Relaxed surfaces of LiNa3S2O8 (P-1)

Miller indices refer to the conventional cell with roughly a = 5.4 Å, b = 5.6 Å, c = 12.3 Å, alpha = 84.0°, beta = 102.6°, gamma = 118.5°. A slab's termination, or an adsorbate's site, needn't be the most stable one. Unless it was free, the lattice is the bulk crystal's, which may come from another functional.

A (011) slab (10 Li, 30 Na, 80 O and 20 S atoms), relaxed in r2SCAN+rVV10 with the first 56 atoms held:
140
Lattice="5.4421 0 0 -0.0148 12.7796 0 0 0 37.573" pbc="T T F"
S 4.582 11.952 14.738
S 3.411 5.487 14.79
O 1.811 1.503 14.944
Li 4.53 2.531 14.899
O 4.555 4.559 14.995
O 2.106 4.825 15.054
O 0.724 8.017 15.052
Na 3.248 8.777 15.092
O 3.448 11.07 15.099
O 0.428 11.306 15.071
O 4.471 0.448 15.48
O 3.569 6.621 15.729
Na 0.529 6.134 16.299
Na 2.036 12.475 16.275
Na 1.949 3.153 16.652
Na 0.427 9.591 16.677
O 4.351 2.665 17.223
O 3.45 8.839 17.472
Na 4.673 0.509 17.86
O 1.754 1.27 17.9
O 0.372 4.461 17.898
O 2.035 10.76 17.881
O 4.457 10.996 17.852
O 3.365 4.727 17.957
O 0.667 7.783 18.008
Li 3.39 6.755 18.053
S 4.509 3.799 18.162
S 3.324 10.114 18.214
S 1.827 1.03 19.359
S 0.641 7.345 19.411
Li 1.76 4.389 19.52
O 4.483 3.36 19.565
O 1.786 6.417 19.616
O 0.693 0.147 19.721
O 3.116 0.384 19.692
O 4.778 6.682 19.675
O 3.397 9.874 19.673
Na 0.478 10.635 19.713
O 1.701 2.305 20.101
O 0.799 8.479 20.35
Na 4.724 1.553 20.896
Na 3.202 7.991 20.921
Na 4.621 5.01 21.274
Na 3.099 11.448 21.298
O 1.582 4.523 21.844
O 0.68 10.696 22.093
O 1.703 0.074 22.474
Na 1.903 2.367 22.481
O 4.426 3.127 22.521
O 3.045 6.319 22.519
O 4.707 12.617 22.502
O 0.595 6.585 22.578
O 3.34 9.641 22.629
Li 0.621 8.613 22.674
S 1.74 5.657 22.783
S 0.554 11.971 22.835
Na 0.574 5.628 7.481
Na 2.161 12.421 7.719
O 4.514 11.78 8.085
O 3.881 1.299 8.237
O 3.74 4.947 8.237
O 4.541 7.213 8.236
O 2.174 6.79 8.58
Na 4.405 9.504 8.583
O 1.902 10.411 8.638
O 1.007 3.997 8.812
S 3.534 6.288 8.835
S 4.662 0.225 8.91
O 0.639 0.597 9.05
Li 3.681 3.063 9.032
S 1.784 10.081 10.068
S 0.98 3.593 10.214
O 3.788 6.226 10.305
O 0.626 9.175 10.271
O 4.043 12.768 10.259
O 2.114 2.652 10.449
Na 0.664 6.883 10.404
O 5.096 2.98 10.517
O 3.049 9.435 10.505
Li 1.995 0.567 10.612
O 1.546 11.296 10.9
O 1.167 4.753 11.135
Na 4.711 10.7 11.544
Na 3.517 4.33 11.694
Na 3.292 7.714 12.02
Na 4.748 1.326 12.055
O 1.699 0.794 12.617
O 0.729 6.96 12.847
O 4.832 8.94 13.246
O 1.819 9.083 13.206
Na 1.933 11.38 13.247
O 3.17 2.599 13.29
O 0.721 2.879 13.326
O 4.512 12.194 13.274
Li 0.901 4.924 13.353
O 3.413 5.932 13.384
S 1.858 1.947 13.544
S 0.655 8.246 13.584
S 4.496 2.898 23.989
S 3.293 9.197 24.029
O 1.738 5.212 24.189
Li 4.25 6.22 24.22
O 4.429 8.265 24.247
O 0.318 2.203 24.327
O 1.98 8.545 24.283
O 0.623 11.729 24.299
Na 3.203 12.544 24.326
O 3.331 2.061 24.367
O 4.421 4.184 24.726
O 3.452 10.35 24.956
Na 0.403 9.817 25.518
Na 1.858 3.43 25.553
Na 1.634 6.814 25.879
Na 0.44 0.444 26.029
O 3.983 6.391 26.438
O 3.59 12.628 26.673
Li 3.156 10.577 26.961
O 2.101 1.709 27.068
O 0.054 8.164 27.056
O 3.037 8.492 27.124
Na 4.487 4.26 27.169
O 4.525 1.969 27.302
O 1.363 4.918 27.268
O 1.093 11.155 27.314
S 4.171 7.551 27.359
S 3.366 1.063 27.505
Li 1.469 8.081 28.541
O 4.512 10.547 28.523
S 1.617 4.856 28.738
S 0.489 10.919 28.663
O 4.144 7.147 28.761
O 3.248 0.733 28.935
Na 0.746 1.64 28.991
O 2.977 4.354 28.993
O 0.61 3.931 29.337
O 1.411 6.197 29.336
O 1.269 9.845 29.336
O 0.621 12.144 29.488
Na 2.975 11.503 29.854
Na 4.577 5.515 30.092

A (01-1) slab (10 Li, 30 Na, 80 O and 20 S atoms), relaxed in r2SCAN+rVV10 with the first 56 atoms held:
140
Lattice="5.4421 0 0 0.0823 12.9459 0 0 0 37.0322" pbc="T T F"
S 3.421 1.59 14.515
S 1.919 8.153 14.532
O 2.132 2.28 14.743
Na 2.133 4.628 14.843
O 4.553 5.722 14.824
O 3.224 8.805 14.82
O 0.979 11.866 14.843
O 4.555 2.467 14.892
Na 3.381 11.118 14.895
O 0.775 8.949 15.051
O 1.893 6.844 15.202
O 3.494 0.381 15.366
Na 0.575 0.885 15.937
Li 4.612 7.596 15.904
Na 4.755 4.067 16.534
Li 0.8 10.301 16.566
O 1.836 4.57 17.105
O 3.519 11.053 17.269
O 4.638 8.948 17.419
Na 3.197 0.323 17.628
O 0.775 2.485 17.578
O 4.434 6.031 17.627
Na 2.031 6.78 17.576
O 0.859 12.175 17.647
O 3.198 2.671 17.727
O 2.188 9.092 17.65
S 3.493 9.744 17.938
S 1.909 3.361 17.955
S 4.591 6.155 19.094
S 0.734 12.538 19.077
O 4.805 0.282 19.305
Na 4.806 2.629 19.405
O 1.783 3.724 19.385
O 0.455 6.807 19.382
O 3.651 9.868 19.405
O 1.785 0.468 19.454
Na 0.612 9.119 19.457
O 3.447 6.951 19.613
O 4.565 4.845 19.764
O 0.807 11.328 19.927
Li 1.843 5.598 20.466
Na 3.33 11.832 20.499
Na 1.985 2.068 21.096
Li 3.472 8.302 21.128
O 4.508 2.572 21.667
O 0.75 9.054 21.831
O 1.868 6.949 21.981
O 3.448 0.486 22.14
Na 4.703 4.781 22.138
O 1.664 4.032 22.189
O 4.861 7.093 22.212
O 3.532 10.176 22.209
Na 0.509 11.27 22.189
O 0.428 0.672 22.289
S 4.582 1.362 22.517
S 0.724 7.745 22.5
Na 5.125 8.044 7.364
O 1.963 8.696 7.874
Li 0.598 1.452 8.002
O 3.395 6.743 8.119
O 2.126 0.241 8.295
Na 2.961 4.471 8.441
O 4.57 0.283 8.458
O 0.664 3.309 8.459
O 1.013 6.596 8.533
O 4.613 9.759 8.621
Na 2.417 10.824 8.594
S 2.203 7.466 8.661
O 3.296 2.305 8.764
S 3.309 0.86 8.979
S 0.492 3.671 9.888
S 4.91 10.071 10.029
O 4.731 4.508 10.06
O 2.473 7.763 10.094
O 0.629 10.987 10.113
Na 4.75 6.761 10.191
O 3.182 0.57 10.433
O 1.703 4.376 10.367
Na 0.656 0.211 10.463
O 3.679 10.657 10.622
O 0.323 2.43 10.702
O 5.301 8.861 10.797
Na 3.365 2.852 11.271
Li 1.865 9.432 11.392
Na 2.045 6.055 11.912
Li 3.489 12.17 11.991
O 4.604 6.59 12.539
O 0.758 0.143 12.743
O 1.939 10.961 12.825
Na 0.505 2.359 13.048
O 3.541 4.494 12.992
O 3.544 1.23 13.085
O 1.771 8.025 13.059
Na 4.795 8.793 13.054
O 4.943 11.117 13.091
O 0.523 4.685 13.154
S 4.672 5.373 13.383
S 0.809 11.763 13.378
S 3.413 10.526 23.65
S 1.834 4.135 23.654
O 4.459 1.723 23.948
O 3.142 4.782 23.941
O 2.12 11.214 23.878
Na 2.055 0.593 23.984
Na 3.29 7.105 23.978
O 0.872 7.873 23.973
O 4.544 11.405 24.04
O 0.704 4.938 24.207
O 1.802 2.81 24.289
O 3.481 9.308 24.494
Li 4.596 3.728 25.041
Na 0.598 9.843 25.12
Li 0.778 6.466 25.64
Na 4.638 0.101 25.761
O 2.784 7.038 26.235
O 2.237 0.522 26.33
O 4.406 5.242 26.41
O 4.82 2.382 26.599
Na 1.904 2.741 26.57
O 0.94 11.522 26.665
Na 3.335 9.138 26.842
O 2.014 4.911 26.919
O 0.169 8.135 26.938
S 3.175 5.827 27.003
O 3.353 11.39 26.972
S 2.151 12.228 27.144
S 4.693 2.092 28.053
O 4.707 0.648 28.268
Na 0.226 5.075 28.438
O 3.472 6.139 28.411
S 0.439 8.433 28.372
O 1.63 9.303 28.499
O 3.433 2.67 28.574
Na 5.123 11.427 28.591
O 1.978 12.59 28.573
O 0.435 2.712 28.737
O 4.69 9.156 28.913
Li 1.962 1.501 29.031
O 0.68 7.203 29.158
Na 2.96 7.855 29.669
